Relaxed structures: P4/nmm BiOCl(001) on R-3m KLuS2(0001)

5 cells of BiOCl(001) on 6 of KLuS2(0001), with [100] along [11-20]; the film is strained by +4.9% and +0.9% in the plane and −3.8% along its normal. The learned potential PET-MAD placed the film on the substrate, for up to three pairs of terminations. DFT then relaxed up to 6 Å on each side of the interface, with the rest of the substrate held and the rest of the film rigid, and the same atoms of each slab alone.

The interface (30 Bi, 30 Cl, 18 K, 18 Lu, 30 O and 36 S atoms), relaxed in r2SCAN+rVV10:
162
Lattice="-1.9641 3.4019 0 -17.6768 -10.2057 0 0 0 56" pbc="T T F"
K -15.732 -6.817 6.551
K -9.84 -3.416 6.551
K -3.948 -0.014 6.551
S -17.683 -7.94 8.439
S -13.747 -7.936 8.421
S -11.791 -4.538 8.439
S -7.855 -4.534 8.421
S -5.898 -1.136 8.439
S -1.962 -1.132 8.421
Lu -15.734 -9.082 9.902
Lu -13.736 -5.664 9.877
Lu -9.841 -5.68 9.902
Lu -7.844 -2.262 9.877
Lu -3.949 -2.278 9.902
Lu -1.952 1.14 9.877
S -15.705 -6.799 11.353
S -11.794 -6.809 11.357
S -9.813 -3.397 11.353
S -5.902 -3.407 11.357
S -3.921 0.005 11.353
S -0.009 -0.005 11.357
K -17.677 -7.938 13.483
K -13.749 -7.938 13.483
K -11.784 -4.536 13.483
K -7.856 -4.536 13.483
K -5.892 -1.134 13.483
K -1.964 -1.134 13.483
S -15.713 -9.072 15.659
S -13.749 -5.67 15.659
S -9.82 -5.67 15.659
S -7.856 -2.268 15.659
S -3.928 -2.268 15.659
S -1.964 1.134 15.659
Lu -15.713 -6.804 17.11
Lu -11.784 -6.804 17.11
Lu -9.82 -3.402 17.11
Lu -5.892 -3.402 17.11
Lu -3.928 0 17.11
Lu 0 0 17.11
S -17.677 -7.938 18.561
S -13.749 -7.938 18.561
S -11.784 -4.536 18.561
S -7.856 -4.536 18.561
S -5.892 -1.134 18.561
S -1.964 -1.134 18.561
K -15.713 -9.072 20.736
K -13.749 -5.67 20.736
K -9.82 -5.67 20.736
K -7.856 -2.268 20.736
K -3.928 -2.268 20.736
K -1.964 1.134 20.736
S -15.722 -6.813 22.89
S -13.738 -3.4 22.89
S -9.825 -3.408 22.898
S -7.84 0.007 22.904
S -3.937 -0.007 22.904
S -1.961 3.4 22.889
Lu -15.699 -4.532 24.344
Lu -17.701 -7.956 24.37
Lu -11.801 -4.55 24.377
Lu -9.803 -1.128 24.355
Lu -5.905 -1.144 24.395
Lu -3.916 2.272 24.363
S -17.682 -5.679 25.772
S -13.757 -5.679 25.773
S -11.785 -2.274 25.786
S -7.862 -2.274 25.784
S -5.885 1.136 25.808
S -1.972 1.127 25.785
K -15.72 -6.82 27.748
K -9.81 -3.407 27.77
K -3.923 0.001 27.827
Cl -17.1 -5.368 30.236
Cl -10.091 -1.322 30.221
Cl -6.42 0.791 30.221
Cl -3.084 2.717 30.231
Cl -13.574 -3.339 30.292
Bi -17.93 -8.124 31.645
Bi -7.281 -1.977 31.632
Bi -14.333 -6.047 31.668
Bi -10.867 -4.047 31.673
Bi -3.757 0.057 31.675
O -16.154 -7.098 32.792
O -18.899 -6.414 32.822
O -12.603 -5.048 32.848
O -9.048 -2.995 32.793
O -5.55 -0.976 32.816
O -8.275 -0.282 32.812
O -1.986 1.081 32.825
O -15.349 -4.365 32.861
O -11.818 -2.326 32.869
O -4.747 1.755 32.887
Bi -17.125 -5.391 34.027
Bi -10.04 -1.301 34.029
Bi -13.583 -3.346 34.093
Bi -6.515 0.734 34.056
Bi -2.981 2.774 34.069
Cl -17.907 -8.11 35.319
Cl -14.372 -6.069 35.319
Cl -10.836 -4.028 35.319
Cl -7.301 -1.986 35.319
Cl -3.766 0.055 35.319
Cl -17.121 -5.387 37.391
Cl -13.585 -3.346 37.391
Cl -10.05 -1.305 37.391
Cl -6.515 0.736 37.391
Cl -2.979 2.778 37.391
Bi -17.91 -8.109 38.678
Bi -14.375 -6.068 38.678
Bi -10.839 -4.027 38.678
Bi -7.304 -1.986 38.678
Bi -3.769 0.056 38.678
O -16.141 -7.089 39.878
O -18.891 -6.409 39.907
O -12.606 -5.048 39.878
O -15.356 -4.368 39.907
O -9.07 -3.007 39.878
O -11.82 -2.327 39.907
O -5.535 -0.965 39.878
O -8.285 -0.286 39.907
O -2 1.076 39.878
O -4.75 1.756 39.907
Bi -17.118 -5.385 41.106
Bi -13.583 -3.344 41.106
Bi -10.048 -1.303 41.106
Bi -6.512 0.738 41.106
Bi -2.977 2.779 41.106
Cl -17.907 -8.11 42.392
Cl -14.372 -6.069 42.392
Cl -10.836 -4.028 42.392
Cl -7.301 -1.986 42.392
Cl -3.766 0.055 42.392
Cl -17.121 -5.387 44.464
Cl -13.585 -3.346 44.464
Cl -10.05 -1.305 44.464
Cl -6.515 0.736 44.464
Cl -2.979 2.778 44.464
Bi -17.926 -8.11 45.762
Bi -14.391 -6.069 45.762
Bi -10.856 -4.028 45.762
Bi -7.32 -1.987 45.762
Bi -3.785 0.054 45.762
O -16.149 -7.089 46.95
O -12.613 -5.048 46.95
O -9.078 -3.007 46.95
O -5.543 -0.966 46.95
O -2.007 1.075 46.95
O -18.897 -6.408 46.982
O -15.361 -4.367 46.982
O -11.826 -2.326 46.982
O -8.291 -0.284 46.982
O -4.755 1.757 46.982
Bi -17.144 -5.395 48.173
Bi -13.609 -3.354 48.173
Bi -10.073 -1.313 48.173
Bi -6.538 0.728 48.173
Bi -3.002 2.77 48.173
Cl -17.902 -8.101 49.502
Cl -14.367 -6.06 49.502
Cl -10.832 -4.019 49.502
Cl -7.296 -1.978 49.502
Cl -3.761 0.063 49.502

The strained slab of P4/nmm BiOCl(001) alone (30 Bi, 30 Cl and 30 O atoms), relaxed in r2SCAN+rVV10:
90
Lattice="-1.9641 3.4019 0 -17.6768 -10.2057 0 0 0 33.6" pbc="T T F"
Cl -17.07 -5.366 7.185
Cl -13.536 -3.326 7.184
Cl -10.002 -1.284 7.184
Cl -6.462 0.753 7.185
Cl -2.923 2.798 7.183
Bi -18.004 -8.167 8.523
Bi -14.468 -6.127 8.522
Bi -10.932 -4.088 8.523
Bi -7.396 -2.048 8.523
Bi -3.861 -0.004 8.521
O -16.157 -7.101 9.716
O -18.915 -6.427 9.748
O -12.62 -5.064 9.718
O -15.377 -4.387 9.746
O -9.084 -3.024 9.718
O -11.843 -2.348 9.748
O -5.546 -0.982 9.718
O -8.306 -0.308 9.749
O -2.014 1.062 9.717
O -4.773 1.734 9.749
Bi -17.185 -5.423 10.937
Bi -13.649 -3.384 10.937
Bi -10.114 -1.345 10.938
Bi -6.578 0.696 10.939
Bi -3.045 2.74 10.937
Cl -17.9 -8.117 12.234
Cl -14.364 -6.075 12.234
Cl -10.829 -4.034 12.234
Cl -7.294 -1.993 12.234
Cl -3.758 0.048 12.234
Cl -17.113 -5.394 14.306
Cl -13.578 -3.353 14.306
Cl -10.043 -1.312 14.306
Cl -6.507 0.73 14.306
Cl -2.972 2.771 14.306
Bi -17.903 -8.116 15.593
Bi -14.367 -6.075 15.593
Bi -10.832 -4.033 15.593
Bi -7.297 -1.992 15.593
Bi -3.761 0.049 15.593
O -16.134 -7.096 16.793
O -18.884 -6.416 16.822
O -12.598 -5.054 16.793
O -15.348 -4.375 16.822
O -9.063 -3.013 16.793
O -11.813 -2.334 16.822
O -5.527 -0.972 16.793
O -8.277 -0.292 16.822
O -1.992 1.069 16.793
O -4.742 1.749 16.822
Bi -17.111 -5.392 18.021
Bi -13.575 -3.351 18.021
Bi -10.04 -1.31 18.021
Bi -6.505 0.731 18.021
Bi -2.969 2.772 18.021
Cl -17.9 -8.117 19.307
Cl -14.364 -6.075 19.307
Cl -10.829 -4.034 19.307
Cl -7.294 -1.993 19.307
Cl -3.758 0.048 19.307
Cl -17.113 -5.394 21.379
Cl -13.578 -3.353 21.379
Cl -10.043 -1.312 21.379
Cl -6.507 0.73 21.379
Cl -2.972 2.771 21.379
Bi -17.919 -8.117 22.677
Bi -14.383 -6.076 22.677
Bi -10.848 -4.035 22.677
Bi -7.313 -1.994 22.677
Bi -3.777 0.048 22.677
O -16.141 -7.096 23.865
O -18.889 -6.415 23.897
O -12.606 -5.055 23.865
O -15.354 -4.373 23.897
O -9.07 -3.014 23.865
O -11.818 -2.332 23.897
O -5.535 -0.973 23.865
O -8.283 -0.291 23.897
O -2 1.068 23.865
O -4.748 1.75 23.897
Bi -17.137 -5.402 25.088
Bi -13.601 -3.361 25.088
Bi -10.066 -1.32 25.088
Bi -6.53 0.722 25.088
Bi -2.995 2.763 25.088
Cl -17.895 -8.108 26.417
Cl -14.36 -6.067 26.417
Cl -10.824 -4.026 26.417
Cl -7.289 -1.985 26.417
Cl -3.753 0.057 26.417
